Relaxed structures from a DFT study of these cases:
- an O vacancy with 2 N in place of 2 O beside it near the interface of amorphous Al2O3 on amorphous InGaZnO4
- an O vacancy near the interface of amorphous Al2O3 on amorphous InGaZnO4

They can include metastable forms and reference structures, such as a clean host or a free molecule. Learned potentials proposed many of the starting structures, and made any amorphous part.

A periodic cell (Al52Ga20In20N2O155Zn20, charge +3, net moment 1 μB), relaxed in HSE06:
269
Lattice="11 0 0 0 11 0 0 0 25.6374" pbc="T T T"
Ga 8.408 3.774 0.122
N 10.724 9.839 0.057
O 7.473 9.332 0.18
In 2.716 3.868 0.556
O 5.783 7.186 0.636
O 1.18 7.412 0.625
Zn 3.43 0.441 0.737
Zn 6.303 10.658 0.753
O 9.133 5.358 0.988
In 3.716 7.521 1.008
Ga 5.731 5.298 1.08
O 5.75 3.181 1.155
O 3.868 5.417 1.268
Zn 1.23 9.335 1.318
In 9.124 9.153 1.364
O 9.003 2.755 1.543
In 10.997 6.025 1.531
O 3.136 9.554 1.47
O 0.242 0.869 1.616
O 2.971 2.127 1.646
Zn 10.919 2.802 1.602
O 5.242 0.272 2.17
O 1.012 4.302 2.158
Ga 5.741 2.019 2.525
O 9.569 7.484 2.568
Zn 8.381 5.667 2.82
O 8.73 10.539 2.804
O 6.397 5.565 2.856
Ga 10.416 0.244 3.114
O 4.356 7.69 3.069
O 0.423 9.608 3.31
Ga 2.872 1.955 3.466
Zn 8.76 2.764 3.474
O 1.029 6.629 3.473
In 4.184 9.814 3.464
O 7.076 1.857 3.769
O 4.6 2.648 3.872
Ga 10.747 7.934 3.943
Zn 5.034 4.668 4.008
Ga 1.383 4.769 3.975
O 2.843 0.272 4.12
O 9.202 4.509 4.178
Zn 2.908 7.06 4.226
In 6.093 7.404 4.326
O 6.073 9.478 4.32
O 10.111 1.523 4.356
O 1.699 2.942 4.414
O 3.212 5.162 4.519
In 7.559 10.903 4.545
Zn 1.534 10.052 4.958
O 7.936 6.998 5.118
O 2.965 8.752 5.114
Ga 5.728 2.371 5.504
O 6.21 4.168 5.511
Zn 0.1 2.683 5.632
O 10.767 8.085 5.714
O 0.839 4.866 5.822
In 8.262 5.05 5.918
O 8.932 10.161 5.913
O 5.095 6.817 6.102
O 6.704 0.973 6.153
In 2.766 3.971 6.327
O 4.138 2.27 6.544
Zn 0.365 6.494 6.715
In 8.782 8.228 6.726
O 0.996 10.671 6.742
In 3.956 8.291 6.933
Zn 2.774 0.857 7.055
O 1.486 2.48 7.149
O 9.747 2.459 7.147
In 9.954 0.344 7.259
O 4.246 10.372 7.327
Zn 5.645 5.38 7.395
O 9.487 6.276 7.354
O 1.872 7.598 7.596
O 7.48 4.48 7.773
O 3.974 4.472 7.942
O 7.067 8.826 7.863
Ga 0.963 9.189 7.863
In 6.437 10.851 7.864
Ga 4.382 2.711 8.499
O 10.226 8.972 8.46
O 8.382 0.407 8.643
In 8.064 2.611 8.556
O 6.062 1.945 8.684
In 0.252 3.03 8.733
Zn 8.595 5.591 8.988
O 3.31 1.184 9.086
O 4.26 8.333 9.053
Ga 3.914 10.232 9.215
O 10.913 0.999 9.35
O 5.947 6.087 9.312
O 2.021 9.751 9.34
O 9.524 3.896 9.62
Zn 2.345 7.658 9.592
In 6.326 8.133 9.67
Zn 1.637 0.523 10.04
O 1.61 3.846 10.038
O 5.642 10.466 9.956
Ga 10.026 8.047 10.094
O 8.383 7.136 10.217
O 4.515 3.432 10.353
Ga 4.747 5.285 10.418
O 0.543 7.072 10.396
In 9.357 0.34 10.611
Zn 6.046 1.501 10.611
O 7.98 1.911 10.753
O 3.235 6.428 10.781
Ga 2.88 2.996 11.157
O 9.816 9.448 11.353
In 1.349 5.439 11.459
O 2.113 1.418 11.658
In 9.261 3.28 11.677
O 3.419 9.345 11.862
Zn 7.528 6.397 11.973
Ga 4.243 7.525 12.041
O 5.941 8.458 11.983
O 5.407 5.941 12.079
O 5.223 1.28 12.305
Zn 5.086 10.358 12.262
O 10.815 4.42 12.399
O 10.154 1.319 12.467
O 2.823 4.253 12.467
O 7.982 4.641 12.467
Ga 0.95 1.296 13.05
Ga 9.855 8.855 13.123
O 8.323 7.768 13.258
Ga 2.301 9.124 13.323
Zn 4.303 4.886 13.46
O 0.583 8.142 13.467
O 3.239 7.385 13.569
Ga 5.953 2.079 13.743
Ga 6.717 8.486 13.801
O 7.813 2.276 13.906
O 1.412 10.732 13.877
O 5.833 3.873 14.109
Al 7.733 4.133 14.131
Al 0.065 4.167 14.114
O 6.304 10.239 14.059
O 0.84 2.596 14.315
O 1.23 5.432 14.421
O 9.52 9.986 14.535
In 9.268 1.092 14.798
O 9.467 4.077 14.903
Al 0.781 7.048 14.872
O 7.41 5.614 15.113
O 3.121 9.323 15.09
O 5.712 7.645 15.219
O 4.069 5.743 15.346
Al 3.725 7.602 15.347
O 5.309 1.479 15.401
O 10.213 7.262 15.624
Al 1.887 10.459 15.626
Al 6.198 10.97 15.663
O 2.966 3.409 15.801
Al 5.765 5.667 15.857
Al 2.366 5.091 15.953
Al 9.771 9.009 16.034
Al 1.28 2.529 16.119
Al 8.658 6.481 16.053
O 2.047 7.049 16.1
O 7.842 0.319 16.238
O 2.127 1.017 16.29
O 8.152 8.24 16.334
O 10.418 1.919 16.374
Al 4.521 2.807 16.38
O 0.423 9.67 16.359
O 0.578 4.213 16.536
Al 9.771 3.617 16.747
O 5.682 4.119 16.842
O 5.553 9.803 16.789
Al 6.456 8.208 16.922
O 8.042 2.883 17.233
O 8.915 5.207 17.283
O 4.091 7.741 17.3
O 6.617 6.38 17.407
Al 7.25 4.396 17.652
O 2.673 10.197 17.676
Al 7.91 1.224 17.752
O 2.558 5.225 17.787
Al 4.173 9.408 17.785
O 4.2 1.94 17.869
Al 2.626 6.948 18.006
Al 2.569 1.068 18.128
O 1.446 2.514 18.142
Al 0.927 9.623 18.067
Al 1.107 4.34 18.435
O 10.147 9.104 18.539
O 6.457 0.626 18.595
O 1.362 8.02 18.629
O 10.219 3.508 18.689
O 6.737 8.51 18.7
O 9.318 0.883 18.761
O 0.804 0.191 18.907
Al 10.873 1.838 18.866
O 0.102 5.773 18.929
Al 7.215 6.811 19.132
Al 9.457 5.096 19.329
Al 10.663 7.468 19.285
Al 5.053 1.561 19.373
O 7.497 4.767 19.395
O 8.933 6.883 19.438
O 4.577 9.442 19.55
Al 9.497 10.354 19.613
Al 6.39 10.051 19.657
O 3.329 0.93 19.868
O 3.283 6.896 19.858
O 1.941 4.202 20.221
O 5.916 2.866 20.347
O 5.87 6.383 20.26
O 7.97 10.298 20.403
O 0.455 1.851 20.633
Al 4.925 7.851 20.555
O 2.162 9.716 20.735
Al 0.985 0.096 20.765
O 5.566 0.392 20.839
Al 6.146 4.66 20.76
Al 3.041 5.406 20.862
Al 3.794 10.529 20.896
O 0.281 7.506 20.973
Al 2.079 7.922 20.997
O 10.412 10.363 21.078
O 9.742 4.975 21.195
O 6.221 8.821 21.347
Al 1.383 3.051 21.429
Al 6.506 1.736 21.634
O 4.405 4.578 21.65
Al 0.251 5.882 21.882
O 3.765 8.221 21.868
O 2.05 6.267 22.047
Al 7.58 9.649 21.969
O 8.194 2.274 22.12
Al 8.791 3.971 22.293
O 7.196 4.799 22.273
O 2.65 2.381 22.532
O 1.06 0.119 22.596
O 0.599 4.11 22.582
O 9.007 9.067 22.732
O 3.846 10.911 22.719
Al 4.124 3.306 22.884
Al 10.464 10.318 22.888
O 7.067 0.099 23.005
O 5.537 2.248 23.032
Al 2.435 0.766 23.35
O 10.895 6.664 23.541
Al 4.322 7.939 23.473
O 5.636 6.83 23.647
Al 8.303 1.337 23.669
Al 6.942 5.734 23.744
Al 5.345 10.928 23.651
Al 9.565 7.801 23.808
O 9.863 0.655 23.977
O 9.353 4.048 24.017
Al 0.136 3.946 24.242
O 5.356 9.229 24.231
O 8.036 7.08 24.291
O 3.021 7.502 24.539
N 10.641 9.159 24.536
O 4.129 3.498 24.634
Al 1.425 6.762 24.581
O 7.5 2.185 24.946
Al 6.564 8.025 24.95
O 2.018 0.504 25.006
Al 5.724 2.617 25.036
O 1.273 5.046 25.086
O 5.165 0.808 25.181
O 6.763 4.692 25.167
O 0.39 2.572 25.262
Al 0.25 0.757 25.425

A periodic cell (Al52Ga20In20N2O155Zn20, charge +3, net moment 1 μB), relaxed in HSE06:
269
Lattice="11 0 0 0 11 0 0 0 25.6374" pbc="T T T"
Ga 8.321 3.664 0.056
O 7.437 9.437 0.217
In 2.572 3.959 0.501
O 5.757 7.136 0.567
Zn 3.469 0.596 0.707
Zn 6.447 10.901 0.787
O 9.331 5.164 1.03
Ga 5.676 5.251 1.038
O 1.536 7.78 1.028
O 0.028 0.131 1.139
O 5.73 3.179 1.112
In 3.74 7.592 1.056
O 3.832 5.425 1.249
In 9.241 9.233 1.154
O 8.987 2.582 1.463
Zn 10.634 3.458 1.539
In 0.091 6.329 1.492
O 3.325 9.789 1.501
O 2.843 2.196 1.645
Zn 1.415 9.677 1.576
O 1.047 4.523 2.177
O 5.409 0.392 2.254
O 9.605 7.572 2.519
Ga 5.823 2.137 2.565
O 8.722 10.525 2.692
O 6.427 5.566 2.784
Zn 8.415 5.734 2.774
Ga 10.381 0.287 2.929
O 4.403 7.773 3.075
Zn 8.82 2.824 3.446
O 0.43 9.737 3.39
Ga 2.906 2.071 3.462
In 4.264 9.94 3.471
O 1.023 6.755 3.572
O 7.161 1.957 3.799
O 4.639 2.749 3.869
Zn 5.038 4.77 4.002
Ga 1.398 4.9 4.007
Ga 10.716 8.046 3.963
O 2.879 0.382 4.111
O 10.309 1.653 4.074
O 9.231 4.567 4.136
Zn 2.906 7.185 4.211
In 6.117 7.461 4.322
O 1.764 3.073 4.432
O 6.099 9.531 4.377
O 3.236 5.29 4.546
In 7.57 10.959 4.493
Zn 1.581 10.177 4.971
O 7.976 7.048 5.057
O 3.012 8.867 5.106
Ga 5.751 2.455 5.525
O 6.228 4.253 5.497
Zn 0.159 2.7 5.588
O 10.743 8.164 5.739
O 0.852 4.933 5.855
In 8.285 5.103 5.887
O 8.954 10.238 5.856
O 6.704 1.021 6.123
O 5.152 6.883 6.112
In 2.787 4.05 6.333
O 4.163 2.343 6.547
Zn 0.36 6.562 6.711
In 8.777 8.291 6.702
O 1.022 10.727 6.757
In 3.981 8.346 6.917
Zn 2.809 0.917 7.063
O 1.52 2.523 7.128
O 9.78 2.46 7.063
In 9.979 0.353 7.269
O 9.471 6.331 7.332
O 4.264 10.427 7.326
Zn 5.674 5.427 7.39
O 1.894 7.646 7.574
O 7.509 4.495 7.741
O 7.085 8.873 7.85
In 6.44 10.897 7.838
Ga 0.987 9.23 7.858
O 4 4.529 7.955
In 8.089 2.629 8.525
Ga 4.403 2.759 8.507
O 10.245 9.024 8.454
O 8.392 0.437 8.619
O 6.08 1.979 8.675
In 0.275 3.056 8.698
Zn 8.597 5.618 8.967
O 4.279 8.367 9.036
O 3.326 1.226 9.088
Ga 3.931 10.268 9.212
O 10.924 1.027 9.326
O 5.98 6.116 9.307
O 2.043 9.783 9.34
O 9.547 3.911 9.578
Zn 2.369 7.682 9.576
In 6.342 8.17 9.666
O 5.664 10.492 9.938
Zn 1.645 0.555 10.033
O 1.625 3.851 10.027
Ga 10.044 8.066 10.075
O 8.402 7.156 10.201
O 4.529 3.455 10.353
Ga 4.764 5.308 10.4
O 0.561 7.084 10.365
In 9.375 0.352 10.6
Zn 6.072 1.51 10.608
O 8.002 1.928 10.727
O 3.252 6.445 10.763
Ga 2.892 3.002 11.155
O 9.836 9.457 11.342
In 1.364 5.451 11.442
In 9.296 3.287 11.645
O 2.13 1.42 11.661
O 3.415 9.343 11.877
Zn 7.536 6.386 11.959
Ga 4.25 7.531 12.038
O 5.941 8.472 11.963
O 5.422 5.951 12.067
O 5.224 1.282 12.292
Zn 5.075 10.363 12.281
O 10.174 1.323 12.428
O 10.839 4.419 12.39
O 8.002 4.628 12.441
O 2.83 4.267 12.455
Ga 0.958 1.272 13.048
Ga 9.858 8.841 13.108
O 8.318 7.766 13.23
Ga 2.292 9.098 13.333
Zn 4.311 4.893 13.448
O 0.576 8.109 13.474
O 3.244 7.361 13.563
Ga 5.94 2.071 13.746
Ga 6.713 8.472 13.791
O 7.801 2.245 13.893
O 1.393 10.704 13.885
O 5.843 3.871 14.08
Al 0.078 4.132 14.107
Al 7.746 4.109 14.104
O 6.29 10.224 14.055
O 0.869 2.571 14.309
O 1.23 5.402 14.434
O 9.519 9.968 14.52
In 9.238 1.066 14.809
O 9.474 4.011 14.877
Al 0.766 7.013 14.886
O 7.42 5.591 15.081
O 3.094 9.288 15.098
O 5.706 7.624 15.198
O 4.066 5.714 15.346
O 5.302 1.458 15.401
Al 3.72 7.572 15.351
O 10.193 7.228 15.629
Al 1.861 10.42 15.643
Al 6.181 10.942 15.666
O 2.968 3.37 15.821
Al 5.773 5.626 15.83
Al 2.364 5.053 15.96
Al 9.755 8.983 16.013
Al 1.287 2.481 16.121
Al 8.627 6.456 16.073
O 2.039 7.017 16.109
O 7.829 0.266 16.248
O 2.14 0.972 16.307
O 8.14 8.227 16.32
O 10.425 1.86 16.351
Al 4.512 2.76 16.408
O 0.398 9.636 16.39
O 0.578 4.158 16.532
Al 9.773 3.554 16.73
O 5.682 4.078 16.818
O 5.528 9.774 16.783
Al 6.443 8.187 16.914
O 8.036 2.801 17.219
O 8.897 5.137 17.256
O 4.087 7.709 17.295
O 6.629 6.356 17.364
Al 7.247 4.313 17.627
O 2.654 10.148 17.709
Al 7.903 1.15 17.779
O 2.543 5.187 17.796
Al 4.169 9.372 17.807
O 4.214 1.887 17.897
Al 2.624 6.913 18.01
Al 0.908 9.578 18.107
Al 2.578 1.02 18.156
O 1.443 2.457 18.162
Al 1.083 4.295 18.432
O 6.463 0.537 18.635
O 10.209 3.444 18.644
O 10.136 9.06 18.594
O 1.352 7.967 18.662
O 6.744 8.468 18.691
O 9.306 0.829 18.801
Al 10.865 1.792 18.895
O 0.063 5.728 18.897
O 0.77 0.143 18.955
Al 7.189 6.755 19.108
Al 9.428 5.011 19.3
Al 10.617 7.411 19.282
Al 5.058 1.468 19.409
O 7.461 4.694 19.355
O 8.899 6.799 19.436
O 4.588 9.378 19.566
Al 6.407 9.971 19.709
Al 9.509 10.31 19.678
O 3.287 6.864 19.845
O 3.349 0.831 19.883
O 1.841 4.189 20.226
O 5.85 6.32 20.22
O 5.93 2.777 20.354
O 7.987 10.214 20.469
Al 4.918 7.781 20.571
O 0.421 1.821 20.672
Al 6.109 4.589 20.714
O 2.101 9.68 20.742
Al 0.953 0.07 20.813
Al 2.988 5.375 20.829
O 5.577 0.31 20.9
Al 3.772 10.408 20.933
O 0.196 7.47 20.971
Al 2.02 7.882 20.959
O 9.751 4.758 21.108
O 10.396 10.309 21.176
O 6.265 8.712 21.36
Al 1.318 3.053 21.47
O 4.351 4.491 21.532
Al 6.486 1.686 21.679
Al 0.193 5.811 21.807
O 3.744 8.281 21.832
O 1.999 6.282 21.979
Al 7.598 9.566 22.037
O 8.189 2.171 22.165
O 7.167 4.729 22.222
Al 8.75 3.894 22.278
O 2.655 2.36 22.462
O 1.071 0.098 22.644
O 0.648 4.131 22.665
O 3.847 10.87 22.756
Al 4.084 3.327 22.857
O 9.013 9.053 22.941
Al 10.549 10.179 22.982
O 7.066 0.027 23.068
O 5.536 2.318 23.054
Al 2.467 0.795 23.316
O 10.379 6.216 23.365
O 5.216 6.414 23.416
Al 4.271 7.818 23.423
Al 8.325 1.25 23.709
Al 6.695 5.66 23.655
Al 5.342 10.785 23.675
Al 9.348 7.538 23.791
O 9.271 3.881 24.019
O 9.928 0.575 24.134
O 5.415 9.065 24.118
Al 10.971 4.499 24.232
O 7.713 7.055 24.178
N 0.225 8.797 24.314
O 4.024 3.467 24.627
O 3.043 7.72 24.622
Al 1.369 7.372 24.873
O 1.996 0.755 24.98
O 7.439 2.033 24.991
Al 5.658 2.591 24.978
O 6.727 4.622 25.115
Al 6.58 8.12 25.067
O 5.124 0.756 25.154
O 1.083 5.582 25.208
Al 0.297 1.166 25.294
N 10.352 8.23 25.254
O 0.45 2.986 25.366

A periodic cell (Al52Ga20In20N2O155Zn20, charge +2), relaxed in HSE06:
269
Lattice="11 0 0 0 11 0 0 0 25.6374" pbc="T T T"
Ga 8.323 3.702 0.046
O 7.432 9.442 0.268
In 2.558 4.028 0.488
O 5.74 7.134 0.534
Zn 1.433 9.722 0.564
Zn 3.525 0.66 0.75
Zn 6.442 10.9 0.818
O 9.305 5.198 1.026
Ga 5.685 5.266 1.039
In 3.719 7.597 1.042
O 1.591 7.703 1.007
O 0.01 0.173 1.114
O 5.769 3.204 1.108
In 9.242 9.218 1.243
O 3.853 5.426 1.283
O 3.274 9.802 1.357
O 8.983 2.618 1.451
Zn 10.619 3.518 1.537
In 0.034 6.433 1.474
O 2.841 2.262 1.627
O 5.322 0.44 2.213
O 1.011 4.599 2.17
Ga 5.802 2.167 2.562
O 9.537 7.545 2.644
O 8.703 10.593 2.685
O 6.415 5.607 2.798
Zn 8.414 5.757 2.802
Ga 10.429 0.273 2.913
O 4.369 7.801 3.061
Ga 2.889 2.104 3.44
Zn 8.81 2.806 3.425
In 4.181 9.945 3.387
O 0.332 9.761 3.509
O 0.992 6.789 3.618
O 7.128 1.966 3.801
O 4.621 2.788 3.86
Zn 5.007 4.809 3.994
Ga 1.368 4.939 3.997
Ga 10.701 8.089 4.025
O 2.889 0.425 4.113
O 10.303 1.66 4.058
O 9.188 4.548 4.154
Zn 2.855 7.23 4.183
In 6.09 7.501 4.314
O 6.058 9.569 4.296
O 1.752 3.105 4.412
In 7.562 10.959 4.483
O 3.208 5.327 4.556
Zn 1.562 10.222 4.929
O 7.919 7.057 5.116
O 2.991 8.9 5.108
Ga 5.741 2.46 5.503
O 6.187 4.269 5.505
Zn 0.134 2.716 5.557
O 10.723 8.152 5.822
O 0.816 4.912 5.856
In 8.246 5.1 5.894
O 8.9 10.225 5.886
O 6.703 1.036 6.124
O 5.135 6.905 6.11
In 2.769 4.047 6.307
O 4.153 2.338 6.536
Zn 0.328 6.526 6.724
In 8.751 8.276 6.732
O 1.006 10.726 6.755
In 3.946 8.351 6.906
Zn 2.793 0.909 7.038
O 1.504 2.515 7.107
O 9.766 2.454 7.062
In 9.967 0.35 7.253
O 4.266 10.43 7.327
Zn 5.641 5.426 7.365
O 9.441 6.306 7.358
O 1.883 7.619 7.58
O 7.476 4.473 7.75
Ga 0.95 9.197 7.806
In 6.428 10.898 7.83
O 3.974 4.522 7.947
O 7.069 8.88 7.879
In 8.076 2.615 8.516
Ga 4.387 2.75 8.485
O 10.227 9.017 8.474
O 8.382 0.432 8.62
O 6.063 1.966 8.678
In 0.262 3.05 8.676
Zn 8.559 5.599 8.976
O 4.262 8.367 9.033
O 3.303 1.227 9.078
Ga 3.91 10.268 9.202
O 10.903 1.032 9.332
O 5.962 6.109 9.295
O 2.022 9.772 9.307
O 9.533 3.896 9.578
Zn 2.35 7.693 9.576
In 6.316 8.16 9.668
Zn 1.624 0.537 10.011
O 1.608 3.839 10.019
O 5.627 10.496 9.967
Ga 10.029 8.052 10.08
O 8.385 7.142 10.213
O 4.517 3.445 10.341
Ga 4.746 5.298 10.384
O 0.547 7.076 10.38
In 9.362 0.339 10.595
Zn 6.052 1.519 10.608
O 7.99 1.913 10.739
O 3.239 6.44 10.757
Ga 2.879 2.984 11.137
O 9.826 9.447 11.349
In 1.358 5.436 11.431
O 2.115 1.402 11.646
In 9.295 3.273 11.638
O 3.403 9.326 11.876
Zn 7.528 6.374 11.961
Ga 4.241 7.518 12.036
O 5.932 8.461 11.966
O 5.413 5.937 12.055
Zn 5.075 10.357 12.232
O 5.213 1.28 12.299
O 10.167 1.307 12.446
O 2.828 4.251 12.443
O 10.842 4.398 12.389
O 8.006 4.617 12.442
Ga 0.959 1.256 13.046
Ga 9.856 8.828 13.111
O 8.314 7.758 13.233
Ga 2.293 9.085 13.34
Zn 4.31 4.877 13.441
O 0.576 8.097 13.483
O 3.248 7.347 13.568
Ga 5.939 2.061 13.751
Ga 6.71 8.472 13.788
O 7.798 2.234 13.901
O 1.401 10.695 13.893
O 5.846 3.865 14.084
Al 0.087 4.112 14.104
Al 7.755 4.096 14.104
O 6.303 10.225 14.054
O 0.89 2.558 14.309
O 1.234 5.386 14.437
O 9.53 9.956 14.524
In 9.246 1.057 14.802
O 9.484 3.985 14.876
Al 0.77 6.996 14.892
O 7.434 5.581 15.077
O 3.098 9.274 15.103
O 5.714 7.617 15.197
O 4.08 5.701 15.347
O 5.314 1.449 15.41
Al 3.729 7.56 15.355
O 10.2 7.217 15.641
Al 1.871 10.411 15.652
Al 6.197 10.934 15.669
O 2.982 3.358 15.828
Al 5.787 5.611 15.826
Al 2.375 5.041 15.964
Al 9.767 8.976 16.018
Al 1.299 2.466 16.126
Al 8.627 6.449 16.087
O 2.051 6.998 16.106
O 7.846 0.253 16.253
O 2.155 0.96 16.317
O 10.437 1.845 16.345
O 8.15 8.224 16.323
Al 4.524 2.748 16.419
O 0.406 9.634 16.4
O 0.592 4.141 16.538
Al 9.787 3.535 16.735
O 5.7 4.067 16.822
O 5.536 9.766 16.782
Al 6.454 8.182 16.916
O 8.053 2.778 17.232
O 8.907 5.116 17.25
O 4.099 7.702 17.297
O 6.651 6.351 17.354
Al 7.265 4.29 17.634
O 2.669 10.139 17.718
Al 7.928 1.125 17.794
O 2.559 5.176 17.799
Al 4.186 9.364 17.822
O 4.231 1.874 17.907
Al 2.64 6.903 18.015
Al 0.919 9.575 18.121
Al 2.593 1.007 18.175
O 1.456 2.444 18.173
Al 1.098 4.283 18.438
O 6.485 0.516 18.644
O 1.36 7.955 18.636
O 10.156 9.06 18.615
O 10.222 3.431 18.656
O 6.761 8.46 18.692
O 9.329 0.815 18.822
Al 10.884 1.781 18.924
O 0.076 5.717 18.882
O 0.788 0.135 18.979
Al 7.206 6.747 19.104
Al 9.446 5.007 19.305
Al 10.641 7.402 19.274
Al 5.079 1.448 19.419
O 7.478 4.689 19.354
O 8.918 6.794 19.414
O 4.614 9.368 19.575
Al 6.435 9.956 19.736
Al 9.544 10.3 19.721
O 3.373 0.816 19.893
O 3.296 6.862 19.851
O 1.853 4.181 20.228
O 5.859 6.31 20.205
O 5.952 2.767 20.345
O 8.015 10.206 20.492
Al 4.95 7.776 20.584
O 0.437 1.809 20.695
Al 6.116 4.58 20.714
O 2.115 9.669 20.737
Al 2.998 5.371 20.831
Al 0.962 0.05 20.851
O 5.598 0.301 20.909
O 0.228 7.458 20.955
Al 2.044 7.879 20.976
Al 3.788 10.388 20.954
O 9.758 4.787 21.116
O 10.421 10.28 21.225
O 6.309 8.702 21.361
Al 1.329 3.051 21.482
O 4.358 4.473 21.515
Al 6.506 1.683 21.682
Al 0.206 5.831 21.828
O 3.774 8.313 21.825
O 2.026 6.283 21.988
Al 7.647 9.548 22.068
O 8.207 2.184 22.154
O 7.173 4.735 22.21
Al 8.756 3.909 22.276
O 2.659 2.363 22.486
O 1.113 0.072 22.666
O 0.648 4.14 22.654
O 3.869 10.88 22.774
Al 4.097 3.332 22.863
O 5.551 2.33 23.042
O 9.051 9.051 22.997
O 7.091 0.033 23.067
Al 10.612 10.12 23.081
Al 2.487 0.797 23.346
O 5.223 6.413 23.334
O 10.452 6.271 23.399
Al 4.298 7.827 23.418
Al 6.705 5.685 23.638
Al 8.349 1.258 23.698
Al 5.371 10.795 23.686
Al 9.397 7.565 23.911
O 9.275 3.938 24.008
O 9.948 0.608 24.117
O 5.448 9.069 24.109
Al 10.988 4.505 24.232
O 7.72 7.067 24.174
N 0.345 8.922 24.528
O 4.039 3.483 24.627
O 3.048 7.711 24.579
Al 1.364 7.347 24.831
O 1.981 0.743 25.011
O 7.466 2.072 24.961
Al 5.689 2.624 24.968
O 5.157 0.786 25.147
O 6.714 4.634 25.09
Al 6.608 8.137 25.084
O 1.135 5.541 25.18
Al 0.26 1.209 25.299
O 0.43 3.005 25.356
N 10.283 8.175 25.398
